Relaxed structures: Ia-3 Ho2O3(110) on Cc Ga2Se3(010)

2 cells of Ho2O3(110) on 4 of Ga2Se3(010), with [001] along [10-1]; the film is strained by +4.7% and +3.2% in the plane and −3.0% along its normal. The learned potential PET-MAD placed the film on the substrate, for up to three pairs of terminations. DFT then relaxed up to 6 Å on each side of the interface, with the rest of the substrate held and the rest of the film rigid, and the same atoms of each slab alone.

The interface (64 Ga, 80 Ho, 120 O and 96 Se atoms), relaxed in r2SCAN+rVV10:
360
Lattice="-8.7997 6.3271 0 -9.0316 -12.6542 0 0 0 53.76" pbc="T T F"
Se -13.489 -7.317 6.771
Se -6.831 -7.317 6.771
Se -8.973 -0.99 6.771
Se -2.316 -0.99 6.771
Se -8.915 -10.363 6.923
Se -11.057 -4.035 6.923
Se -4.399 -4.035 6.923
Se -6.541 2.292 6.923
Ga -11.541 -6.254 7.378
Ga -4.883 -6.254 7.378
Ga -7.025 0.074 7.378
Ga -0.367 0.074 7.378
Ga -14.409 -6.576 8.839
Ga -7.751 -6.576 8.839
Se -14.54 -4.092 8.756
Se -7.882 -4.092 8.756
Ga -9.893 -0.249 8.839
Ga -3.235 -0.249 8.839
Se -10.024 2.235 8.756
Se -3.367 2.235 8.756
Ga -10.087 -9.674 8.859
Ga -12.229 -3.347 8.859
Ga -5.571 -3.347 8.859
Ga -7.713 2.98 8.859
Se -10.116 -7.245 9.044
Se -12.258 -0.918 9.044
Se -5.601 -0.918 9.044
Se -7.743 5.409 9.044
Ga -13.419 -9.49 10.782
Ga -15.561 -3.163 10.782
Ga -8.903 -3.163 10.782
Ga -11.045 3.164 10.782
Se -8.989 -10.542 10.873
Se -13.344 -7.161 10.855
Se -6.686 -7.161 10.855
Se -11.131 -4.215 10.873
Se -4.473 -4.215 10.873
Se -8.828 -0.834 10.855
Se -2.171 -0.834 10.855
Se -6.615 2.112 10.873
Se -16.639 -7.157 12.736
Se -9.981 -7.157 12.736
Se -14.466 -4.217 12.716
Se -7.808 -4.217 12.716
Se -12.123 -0.83 12.736
Se -5.466 -0.83 12.736
Se -9.95 2.11 12.716
Se -3.293 2.11 12.716
Ga -10.11 -9.489 12.78
Ga -12.251 -3.162 12.78
Ga -5.594 -3.162 12.78
Ga -7.736 3.166 12.78
Se -13.479 -7.228 14.598
Se -6.821 -7.228 14.598
Se -8.963 -0.901 14.598
Se -2.306 -0.901 14.598
Ga -11.136 -6.52 14.673
Ga -15.536 -3.356 14.745
Ga -8.878 -3.356 14.745
Ga -13.278 -0.192 14.673
Ga -6.62 -0.192 14.673
Ga -11.02 2.971 14.745
Ga -4.362 2.971 14.745
Ga -8.762 6.135 14.673
Se -9.079 -10.391 14.82
Se -11.221 -4.064 14.82
Se -4.564 -4.064 14.82
Se -6.705 2.263 14.82
Ga -14.509 -6.325 16.638
Ga -7.852 -6.325 16.638
Ga -9.993 0.002 16.638
Ga -3.336 0.002 16.638
Se -12.239 -10.321 16.682
Se -10.066 -7.38 16.702
Se -14.381 -3.994 16.682
Se -7.723 -3.994 16.682
Se -12.208 -1.053 16.702
Se -5.551 -1.053 16.702
Se -9.865 2.333 16.682
Se -7.692 5.274 16.702
Se -13.395 -7.38 18.549
Se -6.737 -7.38 18.549
Se -8.879 -1.053 18.549
Se -2.222 -1.053 18.549
Se -8.91 -10.321 18.569
Ga -11.181 -6.325 18.613
Ga -4.523 -6.325 18.613
Se -11.052 -3.994 18.569
Se -4.395 -3.994 18.569
Ga -6.665 0.002 18.613
Ga -0.007 0.002 18.613
Se -6.537 2.333 18.569
Se -14.55 -4.064 20.431
Se -7.892 -4.064 20.431
Se -10.034 2.263 20.431
Se -3.377 2.263 20.431
Ga -10.065 -9.683 20.506
Ga -12.207 -3.356 20.506
Ga -5.549 -3.356 20.506
Ga -7.691 2.971 20.506
Ga -14.465 -6.52 20.578
Ga -7.807 -6.52 20.578
Ga -9.949 -0.192 20.578
Ga -3.291 -0.192 20.578
Se -10.15 -7.228 20.653
Se -12.292 -0.901 20.653
Se -5.635 -0.901 20.653
Se -7.776 5.426 20.653
Se -8.995 -10.544 22.535
Ga -6.781 -9.489 22.471
Se -13.31 -7.157 22.515
Se -6.652 -7.157 22.515
Se -11.137 -4.217 22.535
Se -4.479 -4.217 22.535
Ga -8.923 -3.162 22.471
Ga -2.265 -3.162 22.471
Se -8.794 -0.83 22.515
Se -2.137 -0.83 22.515
Se -6.621 2.11 22.535
Ga -4.407 3.166 22.471
Se -16.696 -7.141 24.289
Se -5.505 -0.838 24.33
Ga -10.117 -9.486 24.444
Se -10.01 -7.168 24.361
Se -14.484 -4.208 24.407
Se -7.795 -4.241 24.363
Se -12.15 -0.855 24.418
Se -9.941 2.139 24.39
Se -3.313 2.134 24.43
Ga -7.705 3.197 24.439
Ga -12.247 -3.189 24.474
Ga -5.583 -3.162 24.457
Se -8.924 -0.96 26.272
Ga -13.349 -0.259 26.34
Ga -6.539 -0.169 26.315
Ga -11.064 3.098 26.322
Ga -8.718 6.105 26.291
Se -13.428 -7.159 26.429
Se -6.89 -7.156 26.425
Ga -11.021 -6.629 26.406
Ga -8.894 -3.443 26.38
Ga -15.597 -3.249 26.361
Se -2.33 -0.821 26.418
Ga -4.375 3.074 26.435
Se -9.088 -10.416 26.477
Se -11.204 -4.135 26.513
Se -4.549 -4.079 26.491
Se -6.691 2.276 26.478
Ga -10.415 0.097 27.81
Se -9.841 2.304 28.248
Se -7.717 5.198 28.239
Se -7.672 -4.026 28.312
Se -14.415 -3.906 28.299
Se -10.065 -7.432 28.443
Se -12.326 -1.056 28.427
Se -5.728 -1.045 28.355
Se -3.277 2.325 28.425
Ga -14.693 -6.278 28.459
Ga -3.604 -0.035 28.476
Ga -7.925 -6.387 28.673
O -13.923 -6.738 30.049
O -6.972 -7.012 30.139
O -2.881 -0.591 30.073
O -4.92 -3.618 30.283
O -11.788 -3.821 30.369
Ho -9.678 -3.267 30.43
Ho -0.647 -0.131 30.418
Ho -7.403 -9.371 30.577
Ho -11.696 -6.048 30.605
Ho -2.848 -3.014 30.596
Ho -7.22 0.244 30.631
O -6.59 2.329 30.642
Ho -4.861 -5.721 30.704
Ho -13.841 -9.009 30.777
O -16.662 -5.17 30.759
O -7.837 -1.944 30.831
O -9.541 -5.323 30.948
O -11.544 1.202 30.933
O -9.503 4.206 31.028
O -11.785 -8.176 31.079
Ho -6.081 -2.702 31.928
Ho -14.96 -5.868 32.033
O -8.73 -8.559 32.069
O -8.643 0.934 32.121
O -1.487 0.899 32.114
Ho -8.107 -6.317 32.248
O -14.862 -3.46 32.156
O -10.415 -2.23 32.18
O -5.889 -0.335 32.197
Ho -7.959 3.141 32.209
Ho -12.547 -3.098 32.258
O -12.954 -0.845 32.338
Ho -3.615 0.057 32.285
O -15.065 -8.11 32.399
O -6.216 -5.039 32.362
O -3.748 -2.247 32.425
O -3.992 2.287 32.386
Ho -10.881 -9.464 32.507
O -12.762 -5.481 32.459
Ho -10.735 -0.005 32.515
O -9.373 -5.267 33.79
O -9.267 4.259 33.832
Ho -7.549 -9.471 33.896
O -16.163 -5.502 33.86
O -7.243 -2.358 33.873
Ho -7.423 -0.008 33.894
O -11.823 1.332 34.024
O -11.936 -8.167 34.056
Ho -5.084 -6.096 34.084
Ho -9.468 -2.945 34.098
Ho -0.56 0.205 34.098
Ho -4.968 3.393 34.11
O -7.165 -7.2 34.173
O -7.036 2.305 34.171
Ho -11.557 -5.889 34.306
O -11.688 -3.548 34.318
Ho -2.62 -2.719 34.298
O -2.784 -0.341 34.305
O -9.658 -10.104 34.386
O -9.541 -0.627 34.411
Ho -8.253 -5.863 35.681
O -15.182 -3.537 35.726
O -12.756 -0.889 35.724
O -6.266 -0.373 35.726
O -3.841 2.274 35.724
Ho -8.137 3.628 35.681
O -14.943 -8.17 35.848
O -6.027 -5.006 35.848
Ho -10.967 -9.032 35.887
Ho -15.32 -5.911 35.894
O -13.069 -5.542 35.934
Ho -6.404 -2.747 35.894
O -4.153 -2.379 35.934
Ho -10.851 0.458 35.887
O -10.322 -6.803 36.055
O -8.612 -3.649 36.057
Ho -12.969 -3.156 36.101
Ho -4.053 0.007 36.101
O -10.206 2.687 36.055
O -8.496 5.842 36.057
O -9.539 -9.927 37.382
O -9.423 -0.436 37.382
O -7.5 -6.974 37.464
Ho -5.209 -6.355 37.474
O -7.384 2.517 37.464
Ho -5.093 3.136 37.474
O -11.369 -3.779 37.593
O -2.453 -0.615 37.593
Ho -7.339 -9.262 37.691
Ho -11.737 -6.098 37.689
Ho -2.821 -2.934 37.689
Ho -7.223 0.228 37.691
O -12.109 -8.419 37.787
O -11.993 1.071 37.787
Ho -9.468 -12.171 37.904
O -15.977 -5.224 37.917
Ho -9.352 -2.68 37.904
O -7.062 -2.061 37.917
O -13.938 -2.273 37.998
O -5.022 0.891 37.998
Ho -10.509 -9.042 39.278
O -13.152 -5.395 39.324
O -5.946 -5.386 39.323
O -4.236 -2.232 39.324
Ho -10.393 0.449 39.278
O -5.83 4.105 39.323
O -10.403 -6.657 39.445
O -10.287 2.834 39.445
Ho -8.156 -6.288 39.488
O -8.533 -4.03 39.531
Ho -12.508 -3.165 39.492
Ho -3.592 -0.002 39.492
Ho -8.04 3.203 39.488
O -8.417 5.461 39.531
O -10.721 -11.309 39.655
O -8.293 -8.664 39.655
Ho -15.22 -6.335 39.699
Ho -6.305 -3.172 39.699
O -10.605 -1.818 39.655
O -8.177 0.827 39.655
O -13.796 -2.077 40.981
O -4.88 1.086 40.981
O -11.784 -8.675 41.067
Ho -11.926 -6.307 41.076
Ho -3.01 -3.143 41.076
O -11.668 0.816 41.067
O -16.325 -5 41.186
O -7.41 -1.836 41.186
Ho -5.078 -6.1 41.288
Ho -9.48 -2.934 41.289
Ho -0.565 0.229 41.289
Ho -4.962 3.39 41.288
O -11.549 -4.035 41.391
O -2.634 -0.872 41.391
Ho -7.146 -9.054 41.501
O -7.288 -6.686 41.513
Ho -7.03 0.436 41.501
O -7.172 2.805 41.513
O -14.076 -6.957 41.596
O -5.16 -3.793 41.596
O -8.349 -4.068 42.939
Ho -12.665 -2.7 42.902
Ho -3.75 0.464 42.902
O -8.233 5.422 42.939
O -10.761 -6.689 42.956
O -10.645 2.802 42.956
O -10.53 -11.325 43.069
Ho -10.929 -9.075 43.095
Ho -15.353 -5.858 43.104
Ho -6.438 -2.695 43.104
O -10.415 -1.834 43.069
Ho -10.813 0.415 43.095
O -8.669 -8.7 43.153
O -8.553 0.791 43.153
Ho -8.562 -6.348 43.294
O -14.737 -3.639 43.258
O -13.039 -0.46 43.304
O -5.821 -0.476 43.258
O -4.123 2.704 43.304
Ho -8.446 3.143 43.294
O -13.878 -6.719 44.646
O -11.84 -3.827 44.648
O -4.963 -3.555 44.646
O -2.924 -0.664 44.648
Ho -9.554 -3.18 44.736
Ho -0.639 -0.016 44.736
O -6.97 -6.986 44.873
O -6.854 2.504 44.873
Ho -7.355 -9.331 45.046
Ho -11.686 -6.107 45.01
O -16.475 -5.28 45.023
Ho -2.77 -2.944 45.01
O -7.56 -2.117 45.023
Ho -7.239 0.16 45.046
O -11.545 -8.425 45.169
O -11.429 1.065 45.169
Ho -13.852 -9.049 45.28
Ho -4.936 -5.886 45.28
O -9.465 -5.444 45.322
O -9.349 4.047 45.322
Ho -14.741 -5.874 46.467
O -14.644 -3.587 46.466
Ho -5.825 -2.71 46.467
O -10.33 -2.224 46.547
O -5.728 -0.423 46.466
O -1.414 0.94 46.547
O -8.843 -8.475 46.626
Ho -8.038 -6.36 46.608
Ho -12.529 -3.175 46.613
Ho -3.613 -0.012 46.613
O -8.727 1.015 46.626
Ho -7.922 3.131 46.608
O -12.769 -0.877 46.728
O -3.854 2.286 46.728
Ho -10.782 -9.652 46.779
O -15.348 -8.042 46.795
O -6.432 -4.879 46.795
Ho -10.666 -0.162 46.779
O -12.592 -5.436 46.897
O -3.676 -2.272 46.897

The strained slab of Ia-3 Ho2O3(110) alone (80 Ho and 120 O atoms), relaxed in r2SCAN+rVV10:
200
Lattice="-8.7997 6.3271 0 -9.0316 -12.6542 0 0 0 30.24" pbc="T T F"
O -13.89 -6.759 6.837
O -4.975 -3.596 6.837
O -11.82 -3.78 6.904
O -2.905 -0.616 6.904
O -6.675 -7.165 7.125
Ho -9.702 -3.285 7.063
Ho -0.787 -0.122 7.063
O -6.559 2.325 7.125
Ho -7.365 -9.234 7.24
Ho -11.854 -6.071 7.22
O -16.718 -5.126 7.183
Ho -2.938 -2.908 7.22
O -7.803 -1.962 7.183
Ho -7.249 0.256 7.24
Ho -13.864 -8.891 7.377
O -11.659 -8.28 7.43
Ho -4.949 -5.728 7.378
O -11.543 1.21 7.43
O -9.549 -5.342 7.455
O -9.433 4.149 7.455
Ho -15.02 -5.86 8.495
Ho -6.105 -2.696 8.496
O -8.736 -8.563 8.678
O -8.621 0.928 8.678
Ho -8.076 -6.327 8.768
O -14.86 -3.504 8.78
O -10.393 -2.244 8.757
O -5.944 -0.34 8.78
O -1.477 0.919 8.757
Ho -7.96 3.164 8.767
Ho -12.567 -3.09 8.852
Ho -3.651 0.074 8.852
O -15.115 -8.133 9.001
O -6.199 -4.97 9.001
O -12.908 -0.83 8.965
O -3.992 2.334 8.965
Ho -10.889 -9.456 9.07
O -12.75 -5.452 9.06
O -3.834 -2.288 9.06
Ho -10.773 0.035 9.07
O -16.198 -5.502 10.443
O -9.388 -5.237 10.371
O -7.282 -2.339 10.443
O -9.272 4.254 10.371
Ho -7.562 -9.487 10.499
Ho -7.446 0.004 10.499
O -11.938 -8.147 10.6
O -11.822 1.343 10.6
Ho -5.099 -6.097 10.694
Ho -9.488 -2.94 10.706
Ho -0.572 0.223 10.706
Ho -4.983 3.393 10.694
O -7.167 -7.187 10.755
O -7.051 2.303 10.755
Ho -11.554 -5.871 10.894
O -11.708 -3.523 10.903
Ho -2.638 -2.707 10.894
O -2.792 -0.359 10.903
O -9.678 -10.092 10.979
O -9.562 -0.601 10.979
Ho -8.265 -5.858 12.266
O -15.193 -3.532 12.311
O -12.768 -0.884 12.31
O -6.277 -0.368 12.311
O -3.852 2.279 12.31
Ho -8.149 3.633 12.266
O -14.954 -8.165 12.434
O -6.038 -5.001 12.434
Ho -10.978 -9.028 12.472
Ho -15.331 -5.906 12.479
O -13.08 -5.538 12.519
Ho -6.416 -2.742 12.479
O -4.165 -2.374 12.519
Ho -10.862 0.463 12.472
O -10.333 -6.799 12.64
O -8.623 -3.644 12.642
O -10.217 2.692 12.64
O -8.507 5.846 12.642
Ho -12.981 -3.152 12.687
Ho -4.065 0.012 12.687
O -9.551 -9.922 13.967
O -7.511 -6.969 14.05
O -9.435 -0.431 13.967
O -7.395 2.522 14.05
Ho -5.22 -6.35 14.06
Ho -5.104 3.141 14.06
O -11.38 -3.774 14.179
O -2.464 -0.611 14.179
Ho -7.351 -9.258 14.276
Ho -11.748 -6.093 14.275
Ho -2.833 -2.93 14.275
Ho -7.235 0.233 14.276
O -12.12 -8.415 14.372
O -12.004 1.076 14.372
Ho -9.479 -12.166 14.49
O -15.989 -5.22 14.502
Ho -9.363 -2.675 14.49
O -7.073 -2.056 14.502
O -13.949 -2.268 14.584
O -5.034 0.895 14.584
Ho -10.52 -9.037 15.864
O -13.163 -5.391 15.91
O -5.958 -5.381 15.908
O -4.248 -2.227 15.91
Ho -10.404 0.453 15.864
O -5.842 4.109 15.908
O -10.415 -6.652 16.031
O -10.299 2.838 16.031
Ho -8.167 -6.283 16.073
O -8.544 -4.025 16.117
Ho -12.519 -3.161 16.078
Ho -3.603 0.003 16.078
Ho -8.051 3.208 16.073
O -8.428 5.466 16.117
O -10.732 -11.304 16.241
O -8.305 -8.659 16.24
O -10.616 -1.813 16.241
O -8.189 0.832 16.24
Ho -15.232 -6.331 16.285
Ho -6.316 -3.167 16.285
O -13.808 -2.073 17.567
O -4.892 1.091 17.567
O -11.795 -8.67 17.652
Ho -11.937 -6.302 17.661
Ho -3.022 -3.139 17.661
O -11.679 0.821 17.652
O -16.337 -4.995 17.772
O -7.421 -1.832 17.772
Ho -5.089 -6.096 17.874
Ho -9.492 -2.93 17.875
Ho -0.576 0.234 17.875
Ho -4.973 3.395 17.874
O -11.561 -4.031 17.976
O -2.645 -0.867 17.976
Ho -7.158 -9.05 18.086
O -7.299 -6.681 18.098
Ho -7.042 0.441 18.086
O -7.183 2.81 18.098
O -14.087 -6.952 18.182
O -5.171 -3.788 18.182
O -10.772 -6.684 19.541
O -8.361 -4.063 19.524
Ho -12.677 -2.695 19.488
Ho -3.761 0.468 19.488
O -10.656 2.807 19.541
O -8.245 5.427 19.524
O -10.542 -11.32 19.654
Ho -10.94 -9.07 19.681
O -8.681 -8.695 19.739
Ho -15.365 -5.853 19.69
Ho -6.449 -2.69 19.69
O -10.426 -1.829 19.654
Ho -10.824 0.42 19.681
O -8.565 0.796 19.739
O -14.749 -3.635 19.843
O -5.833 -0.471 19.843
Ho -8.573 -6.343 19.88
O -13.05 -0.455 19.89
O -4.134 2.709 19.89
Ho -8.457 3.148 19.88
O -13.89 -6.714 21.231
O -11.851 -3.823 21.234
O -4.974 -3.55 21.231
O -2.936 -0.659 21.234
Ho -9.566 -3.175 21.321
Ho -0.65 -0.011 21.321
O -6.981 -6.981 21.459
O -6.865 2.509 21.459
Ho -7.366 -9.326 21.631
Ho -11.697 -6.103 21.596
O -16.487 -5.276 21.609
Ho -2.781 -2.939 21.596
O -7.571 -2.112 21.609
Ho -7.25 0.165 21.631
O -11.556 -8.421 21.755
O -11.441 1.07 21.755
Ho -13.863 -9.044 21.865
Ho -4.948 -5.881 21.865
O -9.476 -5.439 21.908
O -9.36 4.052 21.908
Ho -14.752 -5.869 23.053
O -14.655 -3.582 23.052
Ho -5.837 -2.705 23.053
O -10.341 -2.219 23.132
O -5.739 -0.418 23.052
O -1.426 0.945 23.132
O -8.854 -8.471 23.212
Ho -8.05 -6.355 23.194
Ho -12.54 -3.17 23.199
Ho -3.625 -0.007 23.199
O -8.738 1.02 23.212
Ho -7.934 3.135 23.194
O -12.781 -0.872 23.314
O -3.865 2.291 23.314
Ho -10.793 -9.648 23.365
O -15.359 -8.038 23.381
O -6.444 -4.874 23.381
Ho -10.677 -0.157 23.365
O -12.603 -5.431 23.482
O -3.688 -2.268 23.482
